Relaxed point defects in Sr3Ti2O7 (I4/mmm)

Each is one defect in a periodic cell, named by the atoms that it adds and removes. Nearby atoms may have rearranged, and its site needn't be the most stable one. Unless it was free, the lattice is the bulk crystal's, which may come from another functional.

One O vacancy (O62Sr27Ti18), relaxed in r2SCAN:
107
Lattice="11.7062 0 0 0 11.7062 0 -17.5593 -17.5593 10.1717" pbc="T T T"
O 3.981 0 0
O 7.725 0 0
Sr 2.029 2.029 0
Sr 5.853 1.956 0
Sr 9.677 2.029 0
O 3.906 3.906 0
O 7.8 3.906 0
O 0 3.981 0
Sr 1.956 5.853 0
Sr 5.853 5.853 0
Sr 9.75 5.853 0
O 0 7.725 0
O 3.906 7.8 0
O 7.8 7.8 0
Sr 2.029 9.677 0
Sr 5.853 9.75 0
Sr 9.677 9.677 0
O 0 -1.89 1.805
O -1.89 0 1.805
O 1.89 0 1.805
O 0 1.89 1.805
O 3.9 -1.95 1.953
O 7.806 -1.95 1.953
Ti 3.908 0 1.973
O 5.853 0 2.03
Ti 7.798 0 1.973
O 3.9 1.95 1.953
O 7.806 1.95 1.953
O -1.95 3.9 1.953
Ti 0 3.908 1.973
O 1.95 3.9 1.953
Ti 3.907 3.907 1.985
O 5.853 3.904 1.966
Ti 7.799 3.907 1.985
O 0 5.853 2.03
O 3.904 5.853 1.966
O 7.802 5.853 1.966
O -1.95 7.806 1.953
Ti 0 7.798 1.973
O 1.95 7.806 1.953
Ti 3.907 7.799 1.985
O 5.853 7.802 1.966
Ti 7.799 7.799 1.985
Ti 0 0 2.178
Sr -5.853 -5.853 3.706
Sr -1.975 -5.853 3.743
Sr 1.975 -5.853 3.743
Sr -5.853 -1.975 3.743
Sr -1.995 -1.995 3.74
Sr 1.995 -1.995 3.74
Sr -5.853 1.975 3.743
Sr -1.995 1.995 3.74
Sr 1.995 1.995 3.74
O 0 -3.806 3.929
O -3.806 0 3.929
O 3.806 0 3.929
O 0 3.806 3.929
O -3.892 -3.892 3.951
O 3.892 -3.892 3.951
O 0 0 3.98
O -3.892 3.892 3.951
O 3.892 3.892 3.951
O -9.745 -9.745 6.221
O -5.853 -9.66 6.243
O -1.961 -9.745 6.221
O -9.66 -5.853 6.243
O -5.853 -5.853 6.192
O -2.047 -5.853 6.243
O -9.745 -1.961 6.221
O -5.853 -2.047 6.243
O -1.961 -1.961 6.221
Sr -7.848 -7.848 6.431
Sr -3.859 -7.848 6.431
Sr 0 -7.828 6.429
Sr -7.848 -3.859 6.431
Sr -3.859 -3.859 6.431
Sr 0 -3.878 6.429
Sr -7.828 0 6.429
Sr -3.878 0 6.429
Sr 0 0 6.466
Ti -5.853 -5.853 7.994
O -5.853 -11.706 8.142
O -11.706 -5.853 8.142
Ti -13.652 -13.652 8.187
O -11.706 -13.655 8.205
Ti -9.76 -13.652 8.187
O -7.803 -13.659 8.219
Ti -5.853 -13.651 8.199
O -3.903 -13.659 8.219
O -13.655 -11.706 8.205
O -9.757 -11.706 8.205
Ti -13.652 -9.76 8.187
O -11.706 -9.757 8.205
Ti -9.76 -9.76 8.187
O -7.803 -9.753 8.219
Ti -5.853 -9.761 8.199
O -3.903 -9.753 8.219
O -13.659 -7.803 8.219
O -9.753 -7.803 8.219
Ti -13.651 -5.853 8.199
Ti -9.761 -5.853 8.199
O -13.659 -3.903 8.219
O -9.753 -3.903 8.219
O -5.853 -7.743 8.366
O -7.743 -5.853 8.366
O -3.963 -5.853 8.366
O -5.853 -3.963 8.366
